Relaxed point defects in Y2HfO5 (Cmcm)

Each is one defect in a periodic cell, named by the atoms that it adds and removes. Nearby atoms may have rearranged, and its site needn't be the most stable one. Unless it was free, the lattice is the bulk crystal's, which may come from another functional.

One interstitial Na atom (Hf20NaO100Y40, charge +1), relaxed in r2SCAN:
161
Lattice="6.1363 -5.5936 10.8348 6.1363 -5.5936 -10.8348 14.3179 5.5936 0" pbc="T T T"
Y 10.269 -4.021 -10.152
O 12.291 -3.252 -9.878
O 20.607 -0.54 -9.505
Na 8.18 -5.537 -8.129
O 10.235 -2.628 -8.127
O 14.321 -2.606 -8.127
O 18.4 -2.608 -8.127
Hf 12.277 -1.973 -8.127
Hf 16.347 -1.974 -8.127
O 10.076 -6.134 -6.75
O 12.27 -0.552 -6.707
O 16.374 -0.55 -6.708
O 20.608 -0.54 -6.749
O 8.179 -3.361 -6.435
O 4.068 -3.253 -6.374
O 12.291 -3.252 -6.376
O 16.365 -3.254 -6.379
O 20.445 -3.258 -6.387
Y 18.394 -4.053 -6.125
Y 6.091 -4.022 -6.103
Y 10.268 -4.021 -6.102
Y 14.327 -4.039 -6.133
Y 16.347 1.557 -6.134
Y 10.219 -7.159 -4.702
Y 8.18 -1.571 -4.686
Y 12.284 -1.558 -4.691
Y 16.368 -1.563 -4.694
Y 20.46 -1.565 -4.7
O 6.134 -2.355 -4.469
O 10.226 -2.355 -4.469
O 14.323 -2.348 -4.456
O 18.415 -2.349 -4.472
O 22.499 -2.349 -4.473
O 6.075 -5.057 -4.122
O 10.275 -5.06 -4.124
O 14.321 -5.054 -4.126
O 18.404 -5.057 -4.124
O 12.277 0.545 -4.123
O 16.355 0.544 -4.12
O 10.224 -8.568 -2.719
Hf 6.127 -3.621 -2.701
Hf 10.236 -3.625 -2.702
Hf 14.321 -3.627 -2.711
Hf 18.408 -3.62 -2.711
Hf 22.495 -3.623 -2.712
O 4.088 -2.975 -2.699
O 8.179 -2.998 -2.715
O 12.274 -2.988 -2.711
O 16.366 -2.99 -2.713
O 20.456 -2.98 -2.721
Hf 12.272 1.973 -2.708
Hf 16.359 1.971 -2.707
O 14.32 2.614 -2.698
O 6.145 -5.051 -1.294
O 10.218 -5.052 -1.293
O 14.317 -5.07 -1.297
O 18.414 -5.049 -1.296
O 22.492 -5.049 -1.298
O 4.138 0.534 -1.295
O 8.185 0.54 -1.292
O 12.268 0.536 -1.294
O 16.36 0.544 -1.286
O 12.271 -7.949 -0.95
O 10.231 -2.352 -0.963
O 14.322 -2.366 -0.955
O 6.134 -2.347 -0.952
O 18.406 -2.348 -0.963
O 22.494 -2.347 -0.965
O 16.363 -7.948 -0.95
O 12.279 3.245 -0.946
O 16.364 3.244 -0.946
Y 10.214 -7.154 -0.725
Y 14.317 -7.165 -0.733
Y 18.42 -7.152 -0.727
Y 4.083 -1.566 -0.717
Y 8.186 -1.566 -0.722
Y 12.281 -1.574 -0.719
Y 16.362 -1.569 -0.719
Y 20.448 -1.567 -0.722
Y 14.324 4.028 -0.719
Y 12.227 -9.616 0.683
Y 14.321 -4.054 0.717
Y 6.16 -4.049 0.71
Y 10.234 -4.042 0.721
Y 18.404 -4.036 0.718
Y 22.483 -4.037 0.715
Y 12.257 1.541 0.706
Y 16.365 1.549 0.719
Y 8.192 1.554 0.715
O 14.316 -8.955 1.016
O 10.204 -8.846 0.955
O 4.106 -3.258 0.968
O 8.191 -3.255 0.959
O 12.28 -3.267 0.957
O 16.359 -3.26 0.957
O 20.445 -3.251 0.956
O 10.229 2.339 0.96
O 14.309 2.335 0.969
O 14.319 -6.186 1.28
O 10.228 -6.148 1.289
O 18.406 -6.145 1.288
O 22.51 -6.143 1.29
O 8.186 -0.553 1.291
O 12.284 -0.56 1.292
O 16.361 -0.552 1.294
O 20.456 -0.552 1.29
O 3.94 -0.54 1.332
O 12.259 -8.223 2.707
Hf 10.212 -7.572 2.708
Hf 14.315 -7.594 2.708
O 6.153 -2.607 2.708
O 10.239 -2.616 2.708
O 14.322 -2.634 2.708
O 18.403 -2.617 2.708
O 22.49 -2.616 2.708
Hf 4.139 -2.045 2.708
Hf 8.212 -1.978 2.708
Hf 12.288 -1.99 2.708
Hf 16.362 -1.987 2.708
Hf 20.447 -1.98 2.708
O 16.366 2.993 2.708
Hf 14.273 3.549 2.708
O 14.32 -6.185 4.137
O 10.229 -6.148 4.126
O 8.184 -0.553 4.125
O 12.283 -0.56 4.124
O 16.361 -0.552 4.122
O 20.456 -0.552 4.126
O 4.106 -3.258 4.448
O 8.192 -3.255 4.457
O 12.28 -3.267 4.459
O 16.359 -3.26 4.46
O 20.446 -3.251 4.46
Y 14.32 -4.054 4.699
Y 6.16 -4.049 4.706
Y 10.234 -4.042 4.695
Y 18.404 -4.036 4.699
Y 16.365 1.549 4.698
Y 10.214 -7.154 6.141
Y 8.185 -1.566 6.138
Y 12.28 -1.574 6.136
Y 16.362 -1.568 6.135
Y 20.448 -1.567 6.139
O 10.231 -2.351 6.379
O 14.321 -2.365 6.372
O 6.133 -2.347 6.368
O 18.406 -2.347 6.379
O 22.494 -2.347 6.381
O 6.145 -5.051 6.71
O 10.217 -5.052 6.709
O 14.317 -5.069 6.714
O 16.358 0.545 6.702
Hf 6.127 -3.622 8.117
Hf 10.235 -3.625 8.117
Hf 14.321 -3.626 8.127
O 8.179 -2.997 8.131
O 12.274 -2.988 8.127
O 16.366 -2.99 8.129
O 6.076 -5.057 9.538
O 14.323 -2.348 9.872
Y 16.368 -1.563 10.111
